Relaxed surfaces of BaRuO3 (P-6m2)

Miller indices refer to the conventional cell with roughly a = 5.8 Å, c = 5.0 Å. A slab's termination, or an adsorbate's site, needn't be the most stable one. Unless it was free, the lattice is the bulk crystal's, which may come from another functional.

A (10-10) slab (12 Ba, 36 O and 12 Ru atoms), relaxed in r2SCAN with the first 20 atoms held:
60
Lattice="7.659 0 0 0.9513 7.5997 0 0 0 29.0704" pbc="T T F"
Ba 5.979 1.897 12.876
Ba 2.625 5.697 12.876
O 8.131 3.797 13.049
O 4.778 7.597 13.049
O 1.11 0.98 13.735
O 3.188 2.814 13.735
O 5.415 4.78 13.735
O 7.493 6.614 13.735
Ru 2.943 0.997 14.535
Ru 1.355 2.796 14.535
Ru 7.248 4.797 14.535
Ru 5.66 6.596 14.535
O 4.791 0.848 15.279
O 7.166 2.945 15.278
O 1.437 4.648 15.279
O 3.812 6.745 15.278
O 2.147 1.895 16.136
O 6.453 5.695 16.136
Ba 4.3 3.796 16.194
Ba 8.606 7.596 16.194
O 5.982 1.9 8.076
O 2.628 5.7 8.076
Ba 3.83 0 8.17
Ba 0.476 3.8 8.17
O 1.08 0.953 8.8
O 3.226 2.847 8.799
O 5.385 4.753 8.8
O 7.531 6.647 8.799
Ru 6.871 0.893 9.523
Ru 5.093 2.907 9.523
Ru 3.517 4.693 9.523
Ru 1.739 6.707 9.523
O 5.013 1.045 10.288
O 6.951 2.755 10.287
O 1.659 4.845 10.288
O 3.597 6.555 10.287
O 4.304 3.799 11.137
O 8.609 7.599 11.137
Ba 2.152 1.899 11.253
Ba 6.457 5.699 11.253
Ba 8.128 3.794 17.819
Ba 4.774 7.594 17.819
O 5.977 1.895 18.027
O 2.623 5.695 18.027
O 1.039 0.917 18.728
O 3.251 2.87 18.727
O 5.345 4.717 18.728
O 7.556 6.669 18.727
Ru 6.852 0.899 19.536
Ru 5.097 2.888 19.536
Ru 3.498 4.699 19.536
Ru 1.743 6.687 19.536
O 4.991 1.025 20.234
O 6.956 2.76 20.238
O 1.637 4.825 20.234
O 3.602 6.559 20.238
Ba 2.145 1.894 20.912
Ba 6.451 5.694 20.912
O 4.295 3.791 21.121
O 8.6 7.591 21.121

A (10-11) slab (8 Ba, 24 O and 8 Ru atoms, net moment 2 μB), relaxed in r2SCAN with the first 17 atoms held:
40
Lattice="5.7475 0 0 -2.8737 7.0995 0 0 0 29.9963" pbc="T T F"
O -1.287 5.947 12.123
O 1.287 5.947 12.123
Ba 0 1.297 13.245
O 2.874 1.257 13.285
Ru 0 6.38 13.587
O 0 4.386 13.714
Ba 2.874 4.268 13.835
O -1.386 6.677 14.998
O 1.386 6.677 14.998
Ru 2.874 0.994 15.268
O 1.587 2.466 15.672
O 4.161 2.466 15.672
Ba 0 4.915 16.794
O 2.874 4.876 16.834
Ru 2.874 2.898 17.136
O 2.874 0.905 17.263
Ba 0 0.787 17.384
O 2.875 6.36 7.541
Ru 0.001 0.907 8.113
O 1.299 2.292 8.558
O 4.45 2.292 8.558
Ba 2.874 4.507 9.434
O 0.001 4.735 9.734
Ru 0 2.766 10.002
O 0 0.758 10.114
Ba 2.874 0.768 10.482
O 1.41 3.075 11.412
O 4.338 3.076 11.412
Ru 0 4.475 11.71
O 4.297 3.174 18.51
O 1.495 3.144 18.587
Ru 2.887 4.612 18.851
O -1.499 6.072 19.136
O 1.594 6.075 19.338
Ba 3.023 1.15 20.059
O -0.056 1.233 20.663
Ba 0.059 4.147 20.661
Ru -2.511 6.518 20.738
O 3.066 4.386 20.765
O -1.052 6.47 21.814

A (11-23) slab (16 Ba, 48 O and 16 Ru atoms, net moment 4 μB), relaxed in r2SCAN with the first 34 atoms held:
80
Lattice="9.9428 0 0 -4.9714 10.0007 0 0 0 28.9076" pbc="T T F"
O 0.8 3.581 12.244
O 5.771 3.668 12.295
Ba -3.316 8.625 12.269
O 1.487 8.625 12.269
Ru 0 1.778 12.576
O -0.743 9.734 12.921
Ba -1.656 4.863 12.997
O 3.371 4.863 12.997
O 4.229 9.993 13.073
Ru 0 7.949 13.419
O 1.487 1.102 13.726
Ba 6.627 1.102 13.726
O 5.771 6.059 13.7
O 0.8 6.146 13.751
Ru 4.972 4.255 14.032
O -0.743 2.211 14.378
O 4.229 2.47 14.53
O -1.6 7.341 14.454
Ba 3.315 7.341 14.454
Ru 0 0.426 14.876
Ba 1.656 3.579 15.182
O 6.458 3.579 15.182
O 0.8 8.536 15.156
O -4.172 8.623 15.208
Ru 0 6.733 15.488
O 4.229 4.689 15.834
Ba -1.656 9.818 15.91
O 3.371 9.818 15.91
O -0.743 4.947 15.986
Ru 4.972 2.903 16.332
O 0.8 1.013 16.613
O 1.487 6.057 16.638
Ba 6.627 6.057 16.638
O 5.771 1.1 16.664
O 4.848 1.866 7.959
O 6.165 5.85 8.159
O 4.077 7.861 8.676
Ru 4.731 0.479 8.979
O -1.03 2.163 8.984
Ba -1.474 6.948 9.094
O 0.655 8.71 9.284
Ru 5.056 6.604 9.351
Ba 6.49 3.448 9.505
O -0.465 4.685 9.935
O -1.671 9.505 9.945
O 4.307 4.955 10.122
Ba 3.271 9.702 10.328
Ru -0.185 2.898 10.399
O 5.778 1.017 10.595
O 0.807 1.191 10.839
O 6.518 6.09 10.756
Ru -0.043 9.199 11.068
Ba 1.744 5.951 11.219
O 4.254 7.27 11.308
O 8.318 2.522 11.576
O -0.733 7.387 11.639
Ba 3.338 2.131 11.878
Ru 4.991 5.498 11.911
Ba 8.252 2.477 17.042
Ru 4.969 9.212 17.067
O -0.741 7.246 17.214
O 3.348 2.12 17.354
O 4.242 7.411 17.515
Ba 1.632 8.754 17.736
Ru -0.038 5.454 17.817
O 5.783 3.503 18.106
O 0.688 3.566 18.292
O -3.475 8.692 18.274
Ru 4.814 1.913 18.557
Ba 3.235 5.014 18.645
O 4.161 9.856 18.812
O -1.611 4.887 18.862
O 5.233 0.425 19.317
Ba 1.543 1.321 19.329
Ru 4.896 8.105 19.341
O 0.717 5.958 19.589
O 3.772 2.789 19.816
Ru -0.15 4.274 19.965
O 4.388 6.75 20.297
O 0.128 2.93 21.018

A (10-12) slab (20 Ba, 60 O and 20 Ru atoms), relaxed in r2SCAN with the first 36 atoms held:
100
Lattice="11.1682 0 0 0.0108 11.4845 0 0 0 27.0911" pbc="T T F"
Ru 3.892 2.872 11.591
Ru 3.898 8.615 11.591
Ru 9.413 0.001 11.71
Ru 9.418 5.744 11.71
Ba 1.805 0.003 12.027
Ba 1.811 5.745 12.027
O 1.963 2.874 12.105
O 1.968 8.616 12.105
O 8.156 1.388 12.416
O 8.159 4.359 12.417
O 8.161 7.13 12.416
O 8.165 10.101 12.417
O 3.948 1.586 13.117
O 3.949 4.16 13.117
O 3.954 7.328 13.117
O 3.955 9.902 13.117
O 10.294 0.002 13.506
Ba 10.349 2.873 13.533
O 10.3 5.745 13.506
Ba 10.355 8.615 13.533
Ru 8.324 0.002 13.849
Ru 8.329 5.745 13.849
Ru 2.681 2.874 13.968
Ru 2.687 8.616 13.968
Ba 6.242 2.875 14.285
Ba 6.248 8.617 14.285
O 6.394 0.004 14.364
O 6.399 5.746 14.364
O 1.422 1.489 14.675
O 1.424 4.26 14.674
O 1.428 7.231 14.675
O 1.43 10.003 14.674
O 8.381 1.29 15.375
O 8.385 4.458 15.376
O 8.386 7.032 15.375
O 8.391 10.2 15.376
O 4.88 2.171 7.897
O 4.885 7.915 7.896
O 0.186 4.855 8.159
O 0.192 10.598 8.159
O 10.194 1.771 8.299
O 10.199 7.514 8.299
Ru 10.47 0.233 9.127
Ru 10.475 5.975 9.127
O 6.141 4.368 9.165
O 6.146 10.111 9.165
Ru 4.912 2.998 9.35
Ru 4.918 8.741 9.35
Ba 1.266 2.874 9.434
Ba 1.271 8.617 9.434
O 8.653 0.172 9.926
Ba 8.376 3.039 9.93
O 8.658 5.914 9.925
Ba 8.381 8.781 9.929
O 3.622 4.225 10.105
O 3.628 9.968 10.105
O 3.515 1.516 10.244
O 3.52 7.258 10.245
O 10.674 4.481 10.743
O 10.68 10.223 10.743
O 10.649 1.311 10.903
O 10.654 7.053 10.903
O 5.835 2.621 11.023
O 5.841 8.364 11.024
Ba 5.756 5.717 11.306
Ba 5.762 11.459 11.306
Ba 3.715 0.051 15.435
Ba 3.721 5.793 15.435
O 3.641 3.008 15.717
O 3.647 8.75 15.717
Ru 1.638 2.877 16.157
Ru 1.643 8.619 16.157
Ru 7.132 5.724 16.272
Ba 10.967 5.728 16.267
Ru 7.138 11.466 16.272
Ba 10.972 11.47 16.267
O 10.822 2.814 16.699
O 10.828 8.557 16.699
O 5.671 1.279 16.951
O 5.677 7.022 16.951
O 5.971 4.431 17.225
O 5.977 10.173 17.225
O 1.826 1.589 17.717
Ba 8.302 2.827 17.652
O 1.832 7.331 17.717
Ba 8.307 8.569 17.652
O 1.703 4.108 17.779
O 1.709 9.851 17.779
O 8.085 5.557 18.026
O 8.09 11.3 18.026
Ba 4.099 2.982 18.343
Ba 4.104 8.724 18.343
Ru 6.222 0.258 18.542
Ru 6.228 6.001 18.542
Ru 0.481 2.773 18.562
Ru 0.487 8.515 18.562
O 10.211 2.683 19.533
O 10.216 8.426 19.533
O 5.485 1.146 19.846
O 5.492 6.889 19.846

A (11-21) slab (12 Ba, 36 O and 12 Ru atoms), relaxed in r2SCAN with the first 26 atoms held:
60
Lattice="7.659 0 0 -1.2053 7.5636 0 0 0 30.6687" pbc="T T F"
Ru -0.802 7.22 12.308
O 6.214 0.256 12.769
Ba 3.349 1.5 12.9
O 6.613 5.325 12.9
O 1.67 4.134 13.03
Ru 0.786 5.864 13.492
O 1.196 0.03 14.106
Ba 7.176 2.589 14.15
O 2.634 6.242 14.15
O 4.385 3.845 14.194
Ru 2.552 4.358 14.808
O 0.704 4.958 15.269
O 2.307 2.463 15.4
Ba 5.498 6.202 15.4
O 5.024 1.272 15.53
Ru 4.14 3.003 15.992
O 5.988 3.38 16.649
O 3.345 4.732 16.606
Ba 1.666 7.291 16.649
O 0.08 0.983 16.693
Ru 5.906 1.496 17.307
O 4.058 2.096 17.769
Ba 1.193 3.34 17.899
O 4.456 7.165 17.899
O -0.487 5.974 18.03
Ru 7.494 0.141 18.491
O 3.74 2.171 8.094
O 1.201 3.174 8.118
Ba 4.316 7.06 8.335
Ru 2.748 3.978 8.574
O 2.133 5.76 8.654
O 4.733 4.567 9.095
O 6.511 1.974 9.208
Ba 1.843 0.741 9.388
Ru 4.668 2.611 9.695
O 4.44 0.672 10.402
O 2.812 3.216 10.35
Ba -0.015 4.27 10.365
O 5.987 6.999 10.484
Ru 6.289 1.175 11.002
O 5.477 2.939 11.522
O 0.499 1.56 11.644
O 1.043 6.68 11.675
Ba 3.967 5.333 11.8
O 6.663 1.881 19.132
Ba 4.967 4.563 19.07
O 1.688 0.494 19.186
O 2.209 5.649 19.221
Ru 0.373 6.146 19.845
Ba 4.342 0.493 20.203
O 6.193 6.82 20.248
O 0.163 4.227 20.392
O 2.969 3.044 20.484
Ru 2.001 4.791 21.039
Ba 0.342 1.831 21.48
O 3.872 5.121 21.619
O 1.268 6.522 21.563
O 5.301 2.116 22.181
Ru 3.936 3.3 22.184
O 2.118 3.705 22.721
